Relaxed point defects in Hf3In4O12 (P-1)

Each is one defect in a periodic cell, named by the atoms that it adds and removes. Nearby atoms may have rearranged, and its site needn't be the most stable one. Unless it was free, the lattice is the bulk crystal's, which may come from another functional.

One interstitial In atom (Hf15In21O60, charge +3), loosely relaxed in r2SCAN:
96
Lattice="-7.2423 -1.2727 6.1567 -6.1316 7.2568 -6.1508 2.9411 -10.9992 -6.1347" pbc="T T T"
O -2.956 -4.564 -10.41
O -3.008 -1.845 -8.706
O -1.014 -5.536 -8.625
In -2.347 -3.881 -8.54
In -5.164 -2.102 -8.167
O -5.534 1.914 -8.074
O -4.504 -4.167 -8.018
O 0.135 -8.214 -7.156
O -7.038 -2.216 -7.145
Hf -1.289 -6.733 -6.981
O -3.348 -6.665 -6.821
O -4.415 -0.615 -6.829
O -8.427 -4.557 -6.508
O -2.268 -4.197 -6.401
Hf -5.24 1.171 -6.232
Hf -4.157 -4.974 -6.053
O 0.038 -5.553 -5.868
O -7.13 0.395 -5.882
O -6.18 -5.514 -5.824
O 2.062 -9.291 -5.532
Hf -6.991 -3.482 -5.491
O -4.982 -3.188 -5.458
O -6.052 2.864 -5.468
Hf 0.02 -9.343 -5.312
Hf -0.915 -3.104 -5.322
Hf -8.111 2.927 -5.307
O -1.414 -7.793 -5.124
O -8.644 -1.954 -5.115
O -2.359 -1.582 -5.136
In -10.686 -1.62 -4.481
O -4.894 0.366 -4.267
O -3.861 -5.719 -4.212
In -5.209 4.383 -4.207
In -3.278 -7.78 -4.116
In -4.236 -1.7 -4.119
O 0.765 -7.991 -3.676
In -6.494 -6.298 -3.654
In -0.25 -6.177 -3.71
O -7.567 -4.384 -3.694
O -1.269 -4.276 -3.688
In -7.05 0.08 -3.743
O -8.385 1.734 -3.659
In -8.326 5.96 -3.675
O -0.32 -10.417 -3.611
O -5.411 -8.075 -3.63
O -6.392 -1.955 -3.587
O -7.341 4.147 -3.642
In -8.322 -2.535 -3.066
In -2.155 -11.011 -2.477
O -4.035 -3.072 -2.46
O -2.949 -0.645 -2.523
In -10.149 1.219 -2.475
In -4.015 1.235 -2.474
O -11.23 2.997 -2.497
O -5 3.05 -2.513
O -10.111 5.384 -2.522
O -3.113 -9.167 -2.444
O -1.995 -6.785 -2.449
In -3.012 -4.882 -2.426
O -9.064 -0.687 -2.427
In -5.235 -9.468 -1.964
In 0.012 -3.282 -2.016
O -5.537 -5.5 -1.924
O -6.437 0.764 -1.874
In -7.132 2.815 -1.946
In -5.96 -3.462 -1.654
O -1.857 -3.273 -1.015
O -8.002 -3.122 -1.015
O -9.04 2.731 -1.016
Hf -2.353 -7.951 -0.812
Hf -3.293 -1.719 -0.822
Hf -10.538 4.277 -0.846
O -5.336 -1.772 -0.61
Hf -9.65 -1.591 -0.636
O -12.581 4.148 -0.632
O -4.431 -8.002 -0.512
O -3.302 -5.518 -0.269
O -10.461 0.439 -0.303
O -4.233 0.556 -0.293
Hf -5.256 -6.168 0.01
Hf -6.197 -0.017 0.018
Hf -0.012 -0.048 -0.017
O -1.972 -0.63 0.296
O -8.214 -0.518 0.382
O -6.082 -4.334 0.534
O -6.999 1.773 0.64
Hf -9.043 1.645 0.854
O -3.408 -2.854 1.017
O -10.541 3.193 1.024
O -4.973 -6.837 1.947
O -5.954 -0.821 1.901
In -5.275 -2.869 1.988
O -7.397 -3.167 2.469
In -8.357 -1.325 2.501
O -9.47 0.537 2.53
O -7.491 -0.516 4.254

One interstitial In atom (Hf15In21O60, charge +1), loosely relaxed in r2SCAN:
96
Lattice="-7.2423 -1.2727 6.1567 -6.1316 7.2568 -6.1508 2.9411 -10.9992 -6.1347" pbc="T T T"
O -2.894 -4.404 -10.351
O -2.962 -1.853 -8.592
O -0.896 -5.497 -8.536
In -2.026 -3.7 -8.55
O -5.345 1.893 -8.129
O -4.416 -4.167 -8.047
In -5.091 -2.118 -7.991
O -7.035 -2.531 -7.289
O 0.063 -8.2 -7.188
Hf -1.366 -6.647 -6.964
O -3.417 -6.761 -6.723
O -4.231 -0.627 -6.69
O -5.398 5.362 -6.577
O -6.955 0.132 -6.53
O -8.45 -4.632 -6.444
O -2.197 -4.431 -6.341
Hf -4.202 -4.943 -6.13
Hf -5.245 1.102 -6.143
O -6.185 -5.481 -5.829
O 0.085 -5.594 -5.74
O 2.091 -9.182 -5.555
O -4.991 -3.126 -5.615
O -6.226 2.798 -5.504
Hf 0.052 -9.305 -5.304
Hf -7.065 -3.422 -5.334
O -8.65 -2.033 -5.346
Hf -8.204 3.338 -5.286
Hf -0.864 -3.258 -5.213
O -1.394 -7.774 -5.096
O -2.303 -1.746 -5.068
In -8.602 0.522 -4.786
In -5.238 4.49 -4.287
In -3.356 -7.72 -4.231
O -4.03 -5.647 -4.217
In -4.212 -1.718 -4.197
O -4.99 0.344 -4.192
In -10.414 -1.866 -4.118
O -0.38 -10.395 -3.673
O -6.317 -2.197 -3.703
O -7.304 4.353 -3.693
In -8.325 6.126 -3.667
O -5.421 -8.056 -3.58
O 0.838 -8.033 -3.569
In -6.393 -6.255 -3.638
In -0.318 -6.297 -3.583
O -7.478 -4.438 -3.597
O -8.846 2.303 -3.572
O -1.299 -4.366 -3.534
In -6.931 -0.345 -3.149
O -3.113 -9.302 -2.658
O -2.192 -6.817 -2.582
O -2.995 -0.554 -2.569
O -5.063 3.184 -2.578
In -2.153 -11.13 -2.478
In -4.057 1.357 -2.487
O -10.069 5.342 -2.496
In -3.146 -4.901 -2.398
O -4.049 -3.032 -2.426
O -9.207 -0.649 -2.294
In -10.36 1.184 -2.277
O -11.313 3.037 -2.324
In -5.248 -9.483 -1.955
In -6.171 -3.423 -1.951
In -7.26 2.917 -2.037
O -5.448 -5.421 -1.854
In -0.034 -3.316 -1.89
O -6.426 0.991 -1.716
Hf -2.299 -8.275 -1.088
O -1.919 -3.049 -0.98
O -5.589 -1.597 -0.98
O -8.032 -3.459 -0.942
Hf -3.46 -1.555 -0.887
O -9.034 2.861 -0.887
Hf -9.452 -1.932 -0.767
O -4.331 -7.89 -0.744
Hf -10.553 4.342 -0.747
O -4.239 0.509 -0.259
O -3.254 -5.355 -0.116
O -10.605 0.699 -0.137
Hf -5.296 -6.236 -0.004
Hf -0.028 -0.009 0.023
Hf -6.239 0.001 0.135
O -8.218 -0.678 0.331
O -1.987 -0.527 0.269
O -6.039 -4.452 0.726
O -7.096 1.701 0.752
Hf -9.141 1.706 0.892
O -3.57 -2.543 0.967
O -10.54 3.285 1.122
O -4.611 -6.98 1.827
O -5.953 -0.949 1.89
In -5.279 -2.982 2.104
In -8.39 -1.374 2.48
O -7.419 -3.227 2.565
O -9.454 0.538 2.551
O -7.465 -0.547 4.238

One interstitial In atom (Hf15In21O60, charge +2, atomic moments summing to 0.7 μB), loosely relaxed in r2SCAN:
96
Lattice="-7.2423 -1.2727 6.1567 -6.1316 7.2568 -6.1508 2.9411 -10.9992 -6.1347" pbc="T T T"
O -2.963 -4.563 -10.412
O -3.018 -1.835 -8.688
O -1.014 -5.537 -8.626
In -2.344 -3.876 -8.54
In -5.162 -2.105 -8.162
O -5.526 1.918 -8.069
O -4.499 -4.181 -8.024
O 0.13 -8.218 -7.157
O -7.042 -2.221 -7.155
Hf -1.289 -6.733 -6.983
O -3.346 -6.671 -6.818
O -4.414 -0.614 -6.809
O -8.428 -4.563 -6.508
O -2.27 -4.202 -6.388
Hf -5.24 1.173 -6.225
Hf -4.158 -4.977 -6.06
O 0.037 -5.552 -5.881
O -7.128 0.399 -5.895
O -6.179 -5.515 -5.841
O 2.058 -9.289 -5.54
Hf -6.989 -3.483 -5.498
O -4.983 -3.188 -5.477
O -6.054 2.869 -5.471
Hf 0.018 -9.339 -5.309
Hf -0.915 -3.102 -5.322
Hf -8.11 2.927 -5.305
O -1.416 -7.794 -5.129
O -8.637 -1.959 -5.136
O -2.355 -1.578 -5.127
In -10.685 -1.619 -4.474
O -4.899 0.379 -4.262
O -3.869 -5.722 -4.216
In -5.207 4.386 -4.206
In -3.278 -7.78 -4.118
In -4.238 -1.697 -4.123
O 0.755 -7.995 -3.677
In -6.486 -6.297 -3.653
In -0.243 -6.171 -3.709
O -7.568 -4.393 -3.705
O -1.268 -4.276 -3.684
In -7.054 0.076 -3.743
O -8.386 1.736 -3.658
In -8.323 5.959 -3.679
O -0.324 -10.424 -3.618
O -5.41 -8.08 -3.633
O -6.384 -1.964 -3.604
O -7.34 4.144 -3.642
In -8.323 -2.535 -3.066
In -2.155 -11.011 -2.478
O -1.996 -6.785 -2.453
O -4.026 -3.068 -2.459
O -2.946 -0.638 -2.516
In -10.156 1.218 -2.475
In -4.018 1.237 -2.47
O -11.23 3.002 -2.493
O -5.001 3.053 -2.513
O -10.11 5.384 -2.524
O -3.114 -9.167 -2.446
In -3.02 -4.887 -2.426
O -9.063 -0.677 -2.417
In -5.237 -9.466 -1.962
In 0.011 -3.282 -2.014
O -5.518 -5.505 -1.925
O -6.43 0.764 -1.872
In -7.133 2.812 -1.947
In -5.961 -3.461 -1.662
O -1.855 -3.272 -1.01
O -8.009 -3.118 -0.996
O -9.038 2.736 -1.009
Hf -2.354 -7.955 -0.812
Hf -3.29 -1.723 -0.825
Hf -10.537 4.278 -0.846
O -5.332 -1.774 -0.603
Hf -9.65 -1.591 -0.631
O -12.583 4.149 -0.629
O -4.43 -8 -0.514
O -3.302 -5.518 -0.255
O -10.461 0.439 -0.286
O -4.236 0.556 -0.285
Hf -5.256 -6.167 0.01
Hf -6.197 -0.018 0.019
Hf -0.013 -0.046 -0.018
O -1.969 -0.63 0.287
O -8.212 -0.514 0.382
O -6.083 -4.336 0.536
O -6.998 1.772 0.638
Hf -9.043 1.644 0.855
O -3.403 -2.849 1.018
O -10.543 3.188 1.018
O -4.992 -6.832 1.948
O -5.958 -0.822 1.902
In -5.273 -2.871 1.986
O -7.395 -3.167 2.471
In -8.357 -1.324 2.502
O -9.471 0.537 2.531
O -7.487 -0.515 4.253

O in place of one Hf atom (Hf14In20O61, charge +2, atomic moments summing to 1.6 μB), loosely relaxed in r2SCAN:
95
Lattice="-7.2423 -1.2727 6.1567 -6.1316 7.2568 -6.1508 2.9411 -10.9992 -6.1347" pbc="T T T"
O -2.959 -4.517 -10.349
O -1.005 -5.473 -8.666
O -3.077 -1.83 -8.632
In -2.252 -3.716 -8.485
In -5.206 -2.134 -8.105
O -5.366 1.943 -8.059
O -4.511 -4.202 -8.022
O -7.216 -2.033 -7.339
O 0.145 -8.182 -7.153
Hf -1.311 -6.693 -6.998
O -3.379 -6.737 -6.806
O -4.405 -0.633 -6.783
O -2.333 -4.293 -6.354
Hf -4.274 -5.05 -6.125
O -8.367 -4.415 -6.071
Hf -5.168 1.173 -6.143
Hf -6.228 7.184 -6.085
O -6.11 -5.865 -5.859
O -0.035 -5.471 -5.896
O -7.159 0.709 -5.928
O -4.904 -3.068 -5.606
O 2.136 -9.231 -5.517
O -5.973 2.978 -5.53
Hf 0.057 -9.264 -5.297
Hf -0.909 -3.173 -5.33
Hf -8.026 2.812 -5.331
O -1.391 -7.762 -5.149
O -7.723 -3.722 -5.095
O -2.322 -1.63 -5.124
O -8.658 -1.287 -5.077
In -3.258 -7.743 -4.172
O -3.983 -5.686 -4.196
In -4.208 -1.645 -4.161
O -4.924 0.361 -4.229
In -5.184 4.427 -4.162
In -10.468 -1.725 -4.144
O -7.629 -4.413 -3.94
O 0.777 -8.018 -3.655
In -6.378 -6.361 -3.727
In -0.134 -6.154 -3.695
In -7.409 -0.157 -3.717
O -8.452 1.727 -3.673
O -0.283 -10.456 -3.647
O -5.344 -8.154 -3.632
O -1.207 -4.281 -3.642
O -7.314 4.108 -3.642
In -8.355 5.902 -3.647
O -6.331 -1.979 -3.497
O -1.974 -6.683 -2.55
In -2.132 -10.989 -2.486
O -2.997 -9.094 -2.465
In -3 -4.818 -2.502
O -4.076 -3.04 -2.495
O -9.22 -0.694 -2.466
O -2.904 -0.656 -2.493
In -10.271 1.139 -2.495
In -4.011 1.204 -2.462
O -11.191 2.991 -2.529
O -4.977 3.036 -2.502
O -10.162 5.435 -2.377
O -5.736 -5.398 -1.964
In 0.056 -3.27 -1.962
In -7.12 2.712 -1.994
In -5.197 -9.488 -1.928
O -6.491 0.662 -1.938
In -6.183 -3.355 -1.848
O -8.133 -3.38 -1.074
O -1.867 -3.299 -1.04
O -9.022 2.573 -1.047
Hf -2.442 -7.703 -0.802
Hf -9.581 -1.79 -0.805
Hf -3.322 -1.781 -0.836
Hf -10.422 4.091 -0.837
O -4.498 -7.883 -0.743
O -5.358 -1.826 -0.63
O -12.474 4.257 -0.63
O -3.337 -5.527 -0.348
O -4.215 0.569 -0.293
O -10.426 0.394 -0.21
Hf -5.312 -6.147 -0.041
Hf -6.186 -0.043 -0.023
O -8.155 -0.653 0.297
O -1.964 -0.655 0.265
O -6.089 -4.335 0.568
O -6.974 1.721 0.632
Hf -9.024 1.524 0.841
O -3.364 -2.859 1.048
O -10.524 3.047 1.048
O -5.069 -6.915 1.862
O -5.918 -0.835 1.884
In -5.27 -2.89 1.96
O -7.368 -3.188 2.511
In -8.295 -1.36 2.493
O -9.373 0.467 2.583
O -7.269 -0.486 4.298

O in place of one Hf atom (Hf14In20O61, charge +4), loosely relaxed in r2SCAN:
95
Lattice="-7.2423 -1.2727 6.1567 -6.1316 7.2568 -6.1508 2.9411 -10.9992 -6.1347" pbc="T T T"
O -3.262 -4.643 -10.338
O -1.033 -5.495 -8.686
In -2.103 -3.674 -8.678
O -3.018 -1.825 -8.714
In -5.112 -2.129 -8.152
O -5.451 1.912 -8.067
O -4.395 -4.197 -8.042
O -7.028 -2.141 -7.214
O 0.149 -8.135 -7.114
Hf -1.368 -6.578 -6.987
O -4.333 -0.622 -6.852
O -3.404 -6.749 -6.759
O -8.323 -4.514 -6.602
O -2.212 -4.425 -6.385
Hf -5.173 1.136 -6.188
Hf -4.172 -4.968 -6.1
O -6.189 -5.5 -5.858
O 0.051 -5.503 -5.821
O -7.159 0.502 -5.833
O 2.298 -9.433 -5.581
O -5.026 -3.156 -5.578
O -6.022 2.881 -5.518
Hf -7.082 -3.274 -5.352
Hf 0.075 -9.13 -5.285
Hf -0.868 -3.236 -5.303
Hf -8.045 2.824 -5.286
O -8.563 -1.821 -5.191
O -1.424 -7.761 -5.124
O -2.346 -1.702 -5.142
O -4.917 0.373 -4.273
In -5.234 4.428 -4.263
In -3.297 -7.801 -4.168
O -3.98 -5.73 -4.209
In -4.261 -1.685 -4.222
In -10.308 -1.579 -4.115
O 0.973 -7.964 -3.854
O -5.412 -8.028 -3.659
In -6.427 -6.225 -3.664
In -0.146 -6.157 -3.686
O -7.534 -4.385 -3.696
O -6.37 -2.004 -3.685
O -0.176 -10.37 -3.611
O -1.28 -4.309 -3.613
In -7.231 -0.112 -3.649
O -8.387 1.712 -3.591
O -7.35 4.033 -3.615
In -8.289 5.902 -3.631
In -4.016 1.255 -2.556
O -10.091 5.391 -2.553
In -1.982 -10.911 -2.5
O -3.178 -9.21 -2.453
O -1.97 -6.824 -2.533
In -3.053 -4.936 -2.461
O -4.092 -3.12 -2.547
O -9.093 -0.688 -2.468
O -3.022 -0.669 -2.548
O -4.956 3.091 -2.504
In -10.2 1.235 -2.36
O -11.273 3.081 -2.348
In -5.276 -9.28 -1.977
In -6.239 -3.376 -2.007
O -5.58 -5.418 -1.864
In 0.014 -3.27 -1.918
O -6.344 0.706 -1.851
In -7.104 2.738 -1.922
O -8.111 -3.457 -1.041
O -1.863 -3.312 -1.013
Hf -3.399 -1.962 -0.976
O -9.031 2.769 -0.996
Hf -9.525 -1.922 -0.882
Hf -2.355 -7.874 -0.806
Hf -10.561 4.376 -0.76
O -5.407 -1.862 -0.651
O -4.417 -7.946 -0.525
O -12.553 4.081 -0.372
O -3.269 -5.525 -0.311
O -4.388 -11.665 -0.241
O -10.468 0.555 -0.206
O -4.194 0.581 -0.247
Hf -6.329 -0.153 0.039
O -2.896 -0.094 0.016
Hf -5.234 -6.128 0.056
O -8.18 -0.796 0.235
O -7.044 1.671 0.643
O -6.051 -4.359 0.712
Hf -9.102 1.716 0.842
O -3.315 -2.783 1.006
O -10.5 3.239 1.075
O -4.894 -6.804 1.981
In -5.256 -2.845 2.013
O -5.998 -0.791 1.985
In -8.48 -1.455 2.37
O -7.399 -3.172 2.56
O -9.291 0.475 2.569
O -7.699 -0.451 4.624

O in place of one Hf atom (Hf14In20O61, charge -2), loosely relaxed in r2SCAN:
95
Lattice="-7.2423 -1.2727 6.1567 -6.1316 7.2568 -6.1508 2.9411 -10.9992 -6.1347" pbc="T T T"
O -2.999 -4.568 -10.37
O -0.979 -5.534 -8.688
In -2.176 -3.724 -8.565
O -3.079 -1.867 -8.576
O -4.468 -4.294 -8.08
O -5.389 1.969 -8.062
In -5.178 -2.227 -7.902
O -7.177 -2.145 -7.35
O 0.144 -8.19 -7.154
Hf -1.328 -6.633 -6.967
O -4.381 -0.554 -6.823
O -3.35 -6.763 -6.732
O -2.183 -4.424 -6.437
Hf -4.255 -4.93 -6.109
O -8.378 -4.699 -6.13
Hf -5.179 1.186 -6.132
O -7.161 0.675 -5.977
O -6.02 -5.889 -5.903
O 0.047 -5.565 -5.853
O -4.689 -3.07 -5.712
O 2.142 -9.228 -5.472
O -5.981 2.972 -5.513
Hf 0.069 -9.245 -5.264
Hf -0.908 -3.158 -5.333
Hf -8.032 2.797 -5.311
O -1.382 -7.758 -5.108
O -7.76 -3.812 -5.108
O -2.317 -1.613 -5.091
O -8.766 -1.214 -5.092
O -4.856 0.412 -4.264
In -3.303 -7.724 -4.199
O -3.978 -5.666 -4.168
In -4.316 -1.706 -4.199
In -10.482 -1.736 -4.085
In -5.191 4.413 -4.146
O -7.662 -4.513 -3.849
O -0.258 -10.477 -3.689
O -5.447 -8.077 -3.711
In -6.352 -6.233 -3.746
In -0.134 -6.176 -3.674
O -1.222 -4.288 -3.656
In -7.432 -0.237 -3.726
O -8.431 1.683 -3.668
In -8.321 5.901 -3.695
O 0.785 -8.042 -3.591
O -7.327 4.072 -3.62
O -6.285 -1.901 -3.455
O -3.167 -9.134 -2.585
In -2.069 -10.898 -2.474
O -1.981 -6.702 -2.521
O -4.023 -3.06 -2.467
O -2.928 -0.637 -2.469
In -10.256 1.17 -2.468
O -11.186 3.024 -2.518
O -4.988 3.041 -2.482
O -10.169 5.453 -2.455
In -2.996 -4.848 -2.444
O -9.222 -0.703 -2.434
In -4.028 1.206 -2.444
In -5.234 -9.431 -1.998
In -6.19 -3.288 -1.951
In 0.056 -3.261 -1.987
O -5.75 -5.348 -1.904
O -6.482 0.671 -1.923
In -7.109 2.723 -1.94
O -9.035 2.64 -1.067
O -8.112 -3.36 -1.042
O -1.828 -3.3 -1.014
Hf -2.347 -7.916 -0.848
O -4.469 -7.829 -0.822
Hf -9.578 -1.805 -0.78
Hf -3.311 -1.816 -0.848
Hf -10.46 4.231 -0.82
O -12.548 4.257 -0.696
O -5.348 -1.852 -0.564
O -3.378 -5.393 -0.296
O -4.24 0.605 -0.26
O -10.435 0.461 -0.248
Hf -5.267 -6.154 -0.022
Hf -6.188 -0.047 -0.011
Hf -0.074 -0.041 0.033
O -1.961 -0.672 0.24
O -8.162 -0.658 0.296
O -7.014 1.726 0.614
O -6.113 -4.37 0.652
Hf -9.072 1.61 0.814
O -10.598 3.077 0.967
O -3.35 -2.86 1.063
O -5.049 -6.902 1.905
O -5.935 -0.79 1.913
In -5.273 -2.848 1.965
O -7.381 -3.157 2.512
In -8.344 -1.34 2.494
O -9.414 0.505 2.535
O -7.394 -0.483 4.295

O in place of one Hf atom (Hf14In20O61, charge -4), loosely relaxed in r2SCAN:
95
Lattice="-7.2423 -1.2727 6.1567 -6.1316 7.2568 -6.1508 2.9411 -10.9992 -6.1347" pbc="T T T"
O -2.964 -4.529 -10.371
O -0.989 -5.643 -8.686
In -2.08 -3.695 -8.593
O -3.045 -1.835 -8.562
O -4.497 -4.22 -8.052
O -5.432 1.96 -8.069
In -5.156 -2.151 -8.015
O -7.115 -2.032 -7.386
O 0.089 -8.222 -7.161
Hf -1.381 -6.639 -6.973
O -3.41 -6.734 -6.784
O -4.388 -0.529 -6.848
O -8.469 -4.735 -6.666
O -5.451 5.37 -6.745
O -2.185 -4.383 -6.462
Hf -4.331 -4.966 -6.121
Hf -5.187 1.187 -6.132
O -6.033 -6.116 -5.929
O 0.048 -5.642 -5.859
O -7.146 0.616 -5.938
O -4.528 -2.902 -5.684
O -6.021 2.932 -5.492
O 2.138 -9.267 -5.423
O -5.742 -3.716 -5.389
Hf 0.073 -9.273 -5.281
Hf -0.958 -3.108 -5.322
Hf -8.057 2.794 -5.323
O -1.421 -7.791 -5.102
O -2.372 -1.557 -5.054
O -8.718 -1.321 -5.066
O -4.833 0.5 -4.256
O -3.894 -5.681 -4.235
In -5.224 4.417 -4.176
In -3.325 -7.752 -4.143
In -10.471 -1.736 -4.092
In -4.271 -1.575 -4.043
O -0.26 -10.441 -3.667
O -5.495 -7.996 -3.675
In -0.204 -6.176 -3.679
In -6.429 -6.117 -3.743
O -1.275 -4.286 -3.657
In -7.455 -0.206 -3.718
O -8.439 1.693 -3.671
In -8.256 5.952 -3.72
O 0.783 -8.006 -3.632
O -7.34 4.095 -3.648
O -7.563 -4.416 -3.41
O -6.207 -1.738 -3.348
O -10.046 5.355 -2.608
O -3.195 -9.192 -2.527
O -2.029 -6.712 -2.498
O -5.058 3.035 -2.478
O -11.283 3.053 -2.526
In -1.987 -10.931 -2.374
In -3.123 -4.885 -2.413
O -4.063 -3.048 -2.44
O -9.222 -0.669 -2.427
O -2.99 -0.62 -2.448
In -10.284 1.209 -2.447
In -4.04 1.252 -2.413
In -6.276 -3.345 -2.063
In -5.289 -9.41 -2.018
In -0.022 -3.278 -2.02
In -7.17 2.741 -1.957
O -5.495 -5.391 -1.885
O -6.513 0.697 -1.869
O -9.095 2.581 -1.133
O -1.891 -3.34 -1.031
O -8.082 -3.215 -0.897
Hf -10.592 4.326 -0.88
Hf -2.363 -7.924 -0.807
Hf -3.351 -1.817 -0.795
Hf -9.578 -1.749 -0.768
O -4.498 -7.918 -0.726
O -5.393 -1.875 -0.493
O -3.337 -5.53 -0.244
O -10.446 0.466 -0.239
O -4.253 0.572 -0.237
Hf -5.278 -6.189 0.006
Hf -6.217 -0.042 0.025
Hf -13.344 5.963 -0.025
O -1.97 -0.697 0.275
O -8.169 -0.64 0.326
O -6.163 -4.44 0.703
O -7.051 1.75 0.654
Hf -9.129 1.717 0.806
O -10.667 3.087 0.918
O -3.395 -2.952 1.003
O -5.021 -6.903 1.938
In -5.302 -2.828 1.923
O -5.957 -0.75 1.992
O -7.427 -3.12 2.502
In -8.396 -1.293 2.478
O -9.483 0.565 2.49
O -7.715 -0.495 4.322

O in place of one Hf atom (Hf14In20O61, charge -6), loosely relaxed in r2SCAN:
95
Lattice="-7.2423 -1.2727 6.1567 -6.1316 7.2568 -6.1508 2.9411 -10.9992 -6.1347" pbc="T T T"
O -2.944 -4.528 -10.366
O -0.953 -5.714 -8.784
O -3.079 -1.827 -8.579
In -2.118 -3.743 -8.548
In -5.209 -2.143 -8.144
O -5.457 1.941 -8.082
O -4.519 -4.191 -8.014
O -7.138 -2.101 -7.35
O 0.084 -8.36 -7.218
Hf -1.351 -6.669 -7.04
O -3.393 -6.73 -6.784
O -4.536 -0.634 -6.796
O -5.48 5.404 -6.8
O -8.458 -4.733 -6.607
O -1.892 -4.644 -6.552
O -6.006 -6.001 -6.055
Hf -10.402 -5.027 -6.128
Hf -5.253 1.157 -6.123
Hf -4.198 -4.842 -6.05
O -7.218 0.648 -5.953
O 0.208 -5.974 -5.882
O -3.332 -2.957 -5.801
O -6.025 2.91 -5.457
O 2.14 -9.263 -5.391
Hf 0.061 -9.318 -5.334
Hf -1.301 -2.945 -5.274
Hf -8.082 2.818 -5.318
O -1.432 -7.886 -5.147
O -8.704 -1.315 -5.056
O -2.363 -1.089 -4.856
O -5.392 -3.857 -4.79
In -4.485 -1.921 -4.308
O -4.922 0.347 -4.288
In -3.312 -7.788 -4.195
O -3.745 -5.772 -4.247
In -5.175 4.417 -4.189
In -10.479 -1.714 -4.093
In -6.27 -5.835 -3.901
O -5.53 -7.916 -3.765
O -0.298 -10.434 -3.65
O 0.762 -7.991 -3.657
In -0.236 -6.165 -3.72
O -1.31 -4.287 -3.67
In -7.474 -0.203 -3.684
O -8.426 1.702 -3.659
In -8.313 5.938 -3.694
O -7.33 4.123 -3.644
O -7.627 -4.372 -3.26
O -6.238 -1.703 -3.178
O -3.196 -9.167 -2.567
O -11.298 3.053 -2.567
O -10.132 5.376 -2.646
O -1.988 -6.704 -2.453
In -4.108 1.159 -2.482
O -5.051 2.99 -2.52
In -2.088 -10.957 -2.377
In -3.16 -4.883 -2.394
O -4.021 -2.985 -2.394
O -9.292 -0.666 -2.42
In -10.297 1.221 -2.449
O -2.903 -0.534 -2.293
In -5.332 -9.319 -2.08
In -0.038 -3.288 -2.042
In -7.155 2.781 -1.952
O -5.43 -5.37 -1.929
In -6.309 -3.352 -1.938
O -6.474 0.741 -1.879
O -9.088 2.58 -1.157
O -1.873 -3.31 -0.99
Hf -10.587 4.34 -0.896
O -4.462 -7.899 -0.761
Hf -2.363 -7.939 -0.824
O -8.177 -3.123 -0.808
Hf -3.377 -1.758 -0.796
Hf -9.693 -1.743 -0.724
O -5.444 -1.941 -0.396
O -10.535 0.438 -0.253
O -3.394 -5.459 -0.212
O -4.276 0.455 -0.194
Hf -5.334 -6.175 0.007
Hf -6.279 -0.052 0.005
O -8.236 -0.47 0.171
O -1.965 -0.663 0.339
O -6.351 -4.514 0.618
O -7.046 1.741 0.647
Hf -9.13 1.681 0.769
O -10.687 3.052 0.787
O -3.409 -2.925 1.044
In -5.398 -2.881 1.826
O -4.994 -6.861 1.923
O -6.096 -0.77 1.994
O -7.478 -3.139 2.501
O -9.495 0.605 2.469
In -8.382 -1.234 2.567
O -7.618 -0.394 4.35

O in place of one Hf atom (Hf14In20O61, charge +1, atomic moments summing to 2.6 μB), loosely relaxed in r2SCAN:
95
Lattice="-7.2423 -1.2727 6.1567 -6.1316 7.2568 -6.1508 2.9411 -10.9992 -6.1347" pbc="T T T"
O -2.974 -4.528 -10.349
O -1.006 -5.483 -8.674
O -3.078 -1.841 -8.636
In -2.248 -3.721 -8.49
In -5.198 -2.138 -8.087
O -5.36 1.957 -8.058
O -4.511 -4.202 -8.019
O -7.225 -2.045 -7.34
O 0.142 -8.168 -7.144
Hf -1.335 -6.669 -6.982
O -3.39 -6.732 -6.789
O -4.401 -0.621 -6.81
O -2.324 -4.314 -6.371
Hf -4.29 -5.021 -6.102
O -8.386 -4.401 -6.072
Hf -5.156 1.172 -6.134
O -6.114 -5.856 -5.852
O -0.036 -5.464 -5.894
O -7.149 0.7 -5.939
O -4.93 -3.065 -5.6
O 2.127 -9.232 -5.516
O -5.957 2.967 -5.504
Hf 0.05 -9.259 -5.296
Hf -0.909 -3.17 -5.34
Hf -8.009 2.789 -5.313
O -1.394 -7.754 -5.144
O -7.748 -3.704 -5.082
O -2.333 -1.635 -5.114
O -8.721 -1.252 -5.106
In -3.263 -7.741 -4.174
O -3.991 -5.688 -4.188
O -4.866 0.403 -4.248
In -10.482 -1.723 -4.143
In -4.234 -1.651 -4.135
In -5.182 4.421 -4.15
O -7.659 -4.422 -3.934
O -0.289 -10.459 -3.653
O -5.353 -8.151 -3.657
O 0.774 -8.02 -3.655
In -6.366 -6.346 -3.724
In -0.125 -6.145 -3.689
In -7.399 -0.247 -3.741
O -8.427 1.681 -3.67
In -8.353 5.898 -3.65
O -1.205 -4.273 -3.648
O -7.318 4.096 -3.623
O -6.253 -1.971 -3.522
O -1.967 -6.684 -2.557
In -2.138 -10.982 -2.498
O -3.006 -9.097 -2.461
In -2.977 -4.83 -2.489
O -4.014 -3.065 -2.459
O -9.23 -0.71 -2.472
O -2.891 -0.649 -2.466
In -10.261 1.139 -2.503
In -4.016 1.2 -2.456
O -11.179 2.999 -2.529
O -4.983 3.038 -2.48
O -10.167 5.447 -2.372
O -5.757 -5.366 -1.967
In 0.065 -3.268 -1.967
In -7.109 2.693 -1.98
In -5.21 -9.483 -1.94
In -6.173 -3.307 -1.919
O -6.48 0.636 -1.949
O -8.128 -3.372 -1.076
O -9.018 2.583 -1.051
O -1.823 -3.315 -1.003
O -4.532 -7.848 -0.795
Hf -2.47 -7.7 -0.791
Hf -9.583 -1.799 -0.803
Hf -3.307 -1.824 -0.839
Hf -10.425 4.101 -0.833
O -5.339 -1.846 -0.607
O -12.475 4.263 -0.634
O -3.336 -5.536 -0.329
O -4.226 0.586 -0.286
O -10.415 0.405 -0.229
Hf -5.323 -6.134 -0.049
Hf -6.178 -0.06 -0.037
Hf -0.104 -0.074 0.065
O -8.156 -0.658 0.294
O -1.966 -0.664 0.268
O -6.099 -4.328 0.568
O -6.97 1.713 0.619
Hf -9.024 1.528 0.833
O -10.529 3.049 1.036
O -3.352 -2.877 1.065
O -5.088 -6.901 1.86
O -5.919 -0.835 1.881
In -5.269 -2.887 1.952
O -7.365 -3.183 2.512
In -8.31 -1.364 2.492
O -9.37 0.473 2.579
O -7.278 -0.49 4.293
